Relaxed crystal structures

Cu2HgGeS4 (I-42m), relaxed in PBE:
{"group": "I-42m", "cell": {"a": 5.559, "c": 10.635}, "sites": [["Cu", "4d", 0, 0.5, 0.25], ["Hg", "2a", 0, 0, 0], ["Ge", "2b", 0, 0, 0.5], ["S", "8i", 0.2263, 0.2263, 0.3642]]}

Cu2CdGeS4 (Pmn21), relaxed in PBE:
{"group": "Pmn2_1", "cell": {"a": 7.769, "b": 6.612, "c": 6.35}, "sites": [["Cu", "4b", 0.2506, 0.3289, 0], ["Cd", "2a", 0, 0.8435, -0.0013], ["Ge", "2a", 0, 0.1767, 0.4963], ["S", "2a", 0, 0.8429, 0.403], ["S", "2a", 0, 0.2046, 0.8552], ["S", "4b", 0.2315, 0.3454, 0.3633]]}

Li2CuGe (F-43m), relaxed in PBE:
{"group": "F-43m", "cell": {"a": 5.967}, "sites": [["Ge", "4a", 0, 0, 0], ["Li", "4b", 0.5, 0.5, 0.5], ["Cu", "4c", 0.25, 0.25, 0.25], ["Li", "4d", 0.75, 0.75, 0.75]]}

LiMgCuGe (F-43m), relaxed in PBE:
{"group": "F-43m", "cell": {"a": 6.247}, "sites": [["Ge", "4a", 0, 0, 0], ["Li", "4b", 0.5, 0.5, 0.5], ["Cu", "4c", 0.25, 0.25, 0.25], ["Mg", "4d", 0.75, 0.75, 0.75]]}

Li4CuAlGe2 (I-42d), relaxed in PBE:
{"group": "I-42d", "cell": {"a": 6.117, "c": 12.219}, "sites": [["Cu", "4a", 0, 0, 0], ["Al", "4b", 0, 0, 0.5], ["Ge", "8d", 0.2458, 0.25, 0.125], ["Li", "8c", 0, 0, 0.2555], ["Li", "8d", 0.7811, 0.25, 0.125]]}

Li3ScCu2Ge2 (I-42d), relaxed in PBE:
{"group": "I-42d", "cell": {"a": 6.077, "c": 12.243}, "sites": [["Sc", "4a", 0, 0, 0], ["Li", "4b", 0, 0, 0.5], ["Cu", "8d", 0.2632, 0.25, 0.125], ["Ge", "8c", 0, 0, 0.2433], ["Li", "8d", 0.7136, 0.25, 0.125]]}

Li7CuGe2 (R-3m), relaxed in PBE:
{"group": "R-3m", "cell": {"a": 4.443, "c": 25.733}, "sites": [["Cu", "3a", 0, 0, 0], ["Ge", "6c", 0, 0, 0.0937], ["Li", "6c", 0, 0, 0.1963], ["Li", "6c", 0, 0, 0.2937], ["Li", "6c", 0, 0, 0.3992], ["Li", "3b", 0, 0, 0.5]]}

K3CuGe4 (P-4m2), relaxed in PBE:
{"group": "P-4m2", "cell": {"a": 6.463, "c": 5.919}, "sites": [["Cu", "1a", 0, 0, 0], ["Ge", "4j", 0.2113, 0, 0.3533], ["K", "2g", 0, 0.5, 0.1434], ["K", "1c", 0.5, 0.5, 0.5]]}

K3CuGe4 (Pmmn), relaxed in PBE:
{"group": "Pmmn", "origin": 1, "cell": {"a": 6.694, "b": 12.211, "c": 5.919}, "sites": [["Cu", "2a", 0, 0, 0.1917], ["Ge", "4f", 0.2027, 0, 0.546], ["Ge", "4e", 0, 0.1108, 0.8385], ["K", "4e", 0, 0.2616, 0.3359], ["K", "2b", 0.5, 0, 0.0636]]}

K2NaCuGe4 (Pmmn), relaxed in PBE:
{"group": "Pmmn", "origin": 1, "cell": {"a": 6.225, "b": 12.609, "c": 5.84}, "sites": [["Cu", "2a", 0, 0, 0.1731], ["Ge", "4f", 0.2223, 0, 0.5265], ["Ge", "4e", 0, 0.1072, 0.8185], ["K", "4e", 0, 0.2563, 0.3129], ["Na", "2b", 0.5, 0, 0.0403]]}

KNa2CuGe4 (Pmmn), relaxed in PBE:
{"group": "Pmmn", "origin": 1, "cell": {"a": 6.554, "b": 10.501, "c": 5.896}, "sites": [["Cu", "2a", 0, 0, 0.2069], ["Ge", "4f", 0.2082, 0, 0.5606], ["Ge", "4e", 0, 0.1292, 0.8545], ["Na", "4e", 0, 0.2634, 0.3648], ["K", "2b", 0.5, 0, 0.0763]]}

Na3CuGe4 (Pmmn), relaxed in PBE:
{"group": "Pmmn", "origin": 1, "cell": {"a": 6.134, "b": 10.715, "c": 5.807}, "sites": [["Cu", "2a", 0, 0, 0.1892], ["Ge", "4f", 0.2249, 0, 0.5437], ["Ge", "4e", 0, 0.1279, 0.8374], ["Na", "4e", 0, 0.26, 0.34], ["Na", "2b", 0.5, 0, 0.0697]]}
